Relaxed point defects in TlLaS2 (R-3m)

Each is one defect in a periodic cell, named by the atoms that it adds and removes. Nearby atoms may have rearranged, and its site needn't be the most stable one. Unless it was free, the lattice is the bulk crystal's, which may come from another functional.

P in place of one S atom (La12PS23Tl12, charge +1, atomic moments summing to 1.2 μB), loosely relaxed in r2SCAN+rVV10:
48
Lattice="-8.509 2.4564 -7.3581 -2.1273 -8.5972 -7.3581 -10.6363 1.2282 7.3581" pbc="T T T"
La -10.622 -3.653 -11.05
S -6.362 -6.118 -9.529
S -12.747 -2.494 -9.483
S -8.486 -2.452 -9.531
P -10.665 -6.205 -9.239
Tl -12.722 -4.96 -7.418
Tl -17.035 -4.91 -7.402
Tl -8.474 -4.898 -7.416
Tl -4.267 -4.906 -7.363
Tl -6.387 -1.238 -7.369
Tl -10.601 -1.227 -7.35
S -8.511 -7.372 -5.259
S -14.872 -3.698 -5.259
S -4.238 -7.375 -5.178
S -19.172 -3.703 -5.195
S -10.639 -3.664 -5.232
S -6.351 -3.659 -5.171
S -12.789 -0.007 -5.238
S -8.512 0.03 -5.165
La -14.874 -6.144 -3.705
La -10.624 -6.126 -3.716
La -6.392 -6.136 -3.69
La -12.766 -2.465 -3.691
La -8.509 -2.456 -3.673
La -17.015 -2.45 -3.732
La -14.904 1.242 -3.698
La -10.706 1.198 -3.716
La -6.327 1.211 -3.704
La -4.245 -2.456 -3.624
S -12.757 -4.92 -2.171
S -8.518 -4.919 -2.154
S -14.909 -1.225 -2.175
S -2.096 -1.212 -2.158
S -17.027 2.464 -2.179
S -10.639 -1.23 -2.122
S -6.394 -1.202 -2.112
S -12.773 2.463 -2.123
Tl -8.495 0.081 -0.058
Tl -12.761 -7.365 -0.013
Tl -10.645 -3.703 -0.039
Tl -6.387 -3.694 -0.006
Tl -12.78 -0.013 -0.018
Tl -4.232 0.028 0.002
S -8.512 -2.417 2.081
S -10.627 1.23 2.078
S -12.788 -2.485 2.159
S -14.897 1.21 2.151
La -10.638 -1.215 3.649

P in place of one S atom (La12PS23Tl12, charge +3), loosely relaxed in r2SCAN+rVV10:
48
Lattice="-8.509 2.4564 -7.3581 -2.1273 -8.5972 -7.3581 -10.6363 1.2282 7.3581" pbc="T T T"
S -12.658 -5.106 -12.29
La -10.595 -3.416 -11.021
P -12.438 -5.684 -10.197
S -6.363 -6.123 -9.479
S -8.493 -2.413 -9.461
S -12.729 -2.215 -9.468
Tl -10.634 -1.235 -7.547
Tl -17.046 -4.847 -7.23
Tl -8.482 -4.943 -7.135
Tl -12.701 -4.772 -7.059
S -13.137 -0.25 -5.32
S -8.205 -0.147 -5.252
S -6.412 -3.777 -5.237
S -14.876 -3.731 -5.211
S -10.591 -3.667 -5.158
S -8.393 -7.404 -5.108
S -19.209 -3.667 -5.104
La -10.717 0.629 -4.442
La -4.256 -2.383 -3.765
La -10.583 -6.172 -3.663
La -16.999 -2.447 -3.661
La -6.261 1.197 -3.698
La -14.868 -6.144 -3.644
La -6.33 -6.075 -3.56
La -12.784 -2.566 -3.594
La -8.435 -2.499 -3.582
La -14.877 1.187 -3.611
S -12.287 2.334 -2.287
S -10.611 -1.175 -2.243
S -2.127 -1.234 -2.151
S -12.721 -4.989 -2.076
S -8.501 -4.966 -2.132
S -14.872 -1.31 -2.08
S -6.299 -1.167 -2.094
S -16.981 2.457 -2.073
Tl -14.888 -3.716 -0.084
Tl -4.274 -0.015 -0.131
Tl -19.062 3.638 -0.087
Tl -10.604 -3.666 -0.02
Tl -6.482 -3.715 -0.015
Tl -16.933 -0.048 -0.012
Tl -12.648 -0.019 -0.001
Tl -8.466 -0.002 0.155
S -12.707 -2.382 2.112
S -14.881 1.327 2.122
S -10.609 1.269 2.131
S -8.474 -2.365 2.174
La -10.58 -1.151 3.711

P in place of one S atom (La12PS23Tl12, atomic moments summing to 0.6 μB), loosely relaxed in r2SCAN+rVV10:
48
Lattice="-8.509 2.4564 -7.3581 -2.1273 -8.5972 -7.3581 -10.6363 1.2282 7.3581" pbc="T T T"
La -10.623 -3.654 -11.067
S -6.364 -6.145 -9.507
S -12.759 -2.475 -9.504
S -8.493 -2.448 -9.506
P -10.622 -6.138 -9.41
Tl -12.673 -4.966 -7.525
Tl -8.558 -4.948 -7.515
Tl -17.002 -4.903 -7.369
Tl -4.257 -4.908 -7.359
Tl -14.899 -1.238 -7.352
Tl -10.62 -1.237 -7.362
S -8.497 -7.377 -5.234
S -4.241 -7.372 -5.22
S -19.147 -3.692 -5.215
S -14.897 -3.679 -5.222
S -10.632 -3.672 -5.24
S -6.343 -3.668 -5.202
S -12.776 -0.015 -5.236
S -8.502 0.009 -5.224
La -14.872 -6.14 -3.703
La -10.627 -6.133 -3.73
La -6.386 -6.138 -3.707
La -17.011 -2.462 -3.681
La -12.756 -2.47 -3.702
La -8.503 -2.467 -3.711
La -4.236 -2.453 -3.656
La -14.887 1.233 -3.701
La -10.657 1.209 -3.708
La -6.349 1.213 -3.705
S -12.748 -4.918 -2.169
S -8.509 -4.917 -2.168
S -14.876 -1.226 -2.159
S -10.624 -1.238 -2.155
S -2.1 -1.214 -2.152
S -17.01 2.465 -2.175
S -12.754 2.463 -2.151
S -6.388 -1.23 -2.148
Tl -8.5 0.081 -0.171
Tl -12.748 -7.364 -0.032
Tl -10.617 -3.686 -0.01
Tl -17.013 -0.012 -0.004
Tl -12.755 -0.004 -0.002
Tl -4.253 0.013 0.004
S -8.504 -2.471 2.143
S -12.767 -2.438 2.125
S -14.872 1.211 2.13
S -10.639 1.22 2.118
La -10.63 -1.221 3.656

P in place of one S atom (La12PS23Tl12, charge +2, atomic moments summing to 0.5 μB), loosely relaxed in r2SCAN+rVV10:
48
Lattice="-8.509 2.4564 -7.3581 -2.1273 -8.5972 -7.3581 -10.6363 1.2282 7.3581" pbc="T T T"
S -12.235 -5.232 -11.777
La -10.387 -3.226 -11.036
P -11.191 -5.828 -9.998
S -6.39 -6.136 -9.555
S -12.735 -2.357 -9.508
S -8.309 -2.311 -9.459
Tl -17.04 -4.912 -7.375
Tl -12.748 -4.903 -7.421
Tl -10.622 -1.217 -7.362
Tl -6.369 -1.218 -7.34
Tl -8.473 -4.915 -7.2
S -14.883 -3.734 -5.312
S -12.955 -0.14 -5.295
S -8.46 -7.387 -5.184
S -6.405 -3.798 -5.238
S -10.598 -3.696 -5.238
S -19.163 -3.628 -5.151
S -8.552 -0.068 -5.149
La -14.917 -6.156 -3.736
La -10.599 -6.138 -3.69
La -12.807 -2.596 -3.722
La -16.983 -2.444 -3.738
La -4.299 -2.413 -3.725
La -10.897 0.756 -3.677
La -14.934 1.204 -3.661
La -6.413 1.259 -3.738
La -6.326 -6.196 -3.595
La -8.46 -2.518 -3.645
S -12.792 -4.986 -2.16
S -8.446 -4.989 -2.169
S -2.156 -1.212 -2.173
S -12.811 2.378 -2.155
S -10.66 -1.48 -2.061
S -14.869 -1.326 -2.116
S -6.347 -1.14 -2.116
S -17.044 2.496 -2.104
Tl -14.886 -3.673 -0.172
Tl -4.271 -0.013 -0.188
Tl -10.64 -3.775 -0.015
Tl -6.415 -3.696 -0.034
Tl -12.796 0.058 -0.006
Tl -8.519 -0.015 0.114
S -12.766 -2.237 2.038
S -8.545 -2.376 2.08
S -14.981 1.289 2.145
S -10.605 1.291 2.088
La -10.608 -1.097 3.652
Tl -10.627 1.202 7.303

P in place of one S atom (La23PS45Tl23, charge -1), relaxed in r2SCAN+rVV10:
92
Lattice="0 2.4564 14.7162 12.7636 -2.4564 7.3581 10.6363 11.0536 0" pbc="T T T"
S 2.13 1.235 2.108
S 8.5 4.902 2.121
S 10.629 8.58 2.099
La 6.374 6.141 3.642
La 10.632 6.14 3.639
La 4.244 2.45 3.656
La 8.5 2.448 3.66
La 12.733 9.834 3.667
S 4.249 0 5.184
S 8.504 0.001 5.192
S 6.377 3.685 5.18
S 10.632 3.684 5.173
S 8.498 7.348 5.164
S 12.769 7.349 5.16
S 17.008 7.355 5.184
P 10.63 11.043 5.279
Tl 2.052 1.192 7.198
Tl 10.636 8.663 7.183
Tl 6.352 1.237 7.339
Tl 10.637 1.22 7.341
Tl 14.876 1.223 7.343
Tl 4.242 4.889 7.337
Tl 8.523 4.932 7.337
Tl 12.736 4.929 7.341
Tl 17.014 4.904 7.328
Tl 14.862 8.599 7.326
Tl 19.149 8.586 7.332
S 10.62 -1.225 9.462
S 17.007 2.447 9.478
S 4.283 2.478 9.524
S 8.503 2.455 9.487
S 12.755 2.461 9.475
S 6.377 6.136 9.488
S 10.629 6.103 9.524
S 14.878 6.138 9.47
S 19.124 6.126 9.463
S 8.496 9.815 9.485
S 12.768 9.822 9.486
S 17.011 9.827 9.467
La 8.506 -0.008 11.006
La 12.756 -0.033 11.032
La 2.127 3.676 11.003
La 6.388 3.683 11.035
La 10.639 3.67 11.024
La 14.878 3.678 11
La 8.515 7.368 11.004
La 12.754 7.37 11.001
La 17.014 7.365 10.993
La 21.29 7.377 11.02
La 10.631 11.053 10.974
La 14.887 11.058 11
S 6.387 1.215 12.548
S 10.625 1.218 12.545
S 14.892 1.241 12.532
S 4.251 4.918 12.549
S 12.771 4.909 12.547
S 17.014 4.91 12.53
S 6.38 8.596 12.537
S 10.638 8.604 12.535
S 14.892 8.593 12.529
S 19.125 8.582 12.518
S 12.757 12.274 12.533
S 8.516 4.916 12.564
Tl 21.324 9.772 14.548
Tl 4.24 2.45 14.7
Tl 8.51 2.426 14.698
Tl 12.758 2.431 14.69
Tl 6.374 6.139 14.691
Tl 10.631 6.144 14.682
Tl 14.893 6.14 14.677
Tl 19.16 6.145 14.687
Tl 8.507 9.826 14.686
Tl 12.765 9.829 14.685
Tl 17.041 9.829 14.693
Tl 10.634 13.504 14.693
S 12.756 0.012 16.845
S 6.371 3.686 16.842
S 10.626 3.688 16.84
S 14.887 3.685 16.839
S 12.758 7.36 16.831
S 17.018 7.361 16.834
S 14.894 11.048 16.826
S 19.11 11.071 16.881
La 10.627 1.222 18.362
La 12.759 4.907 18.368
La 17.017 4.912 18.374
La 14.888 8.599 18.353
La 19.148 8.601 18.357
La 17 12.278 18.379
S 12.763 2.452 19.894
S 14.884 6.139 19.887
S 21.278 9.818 19.893
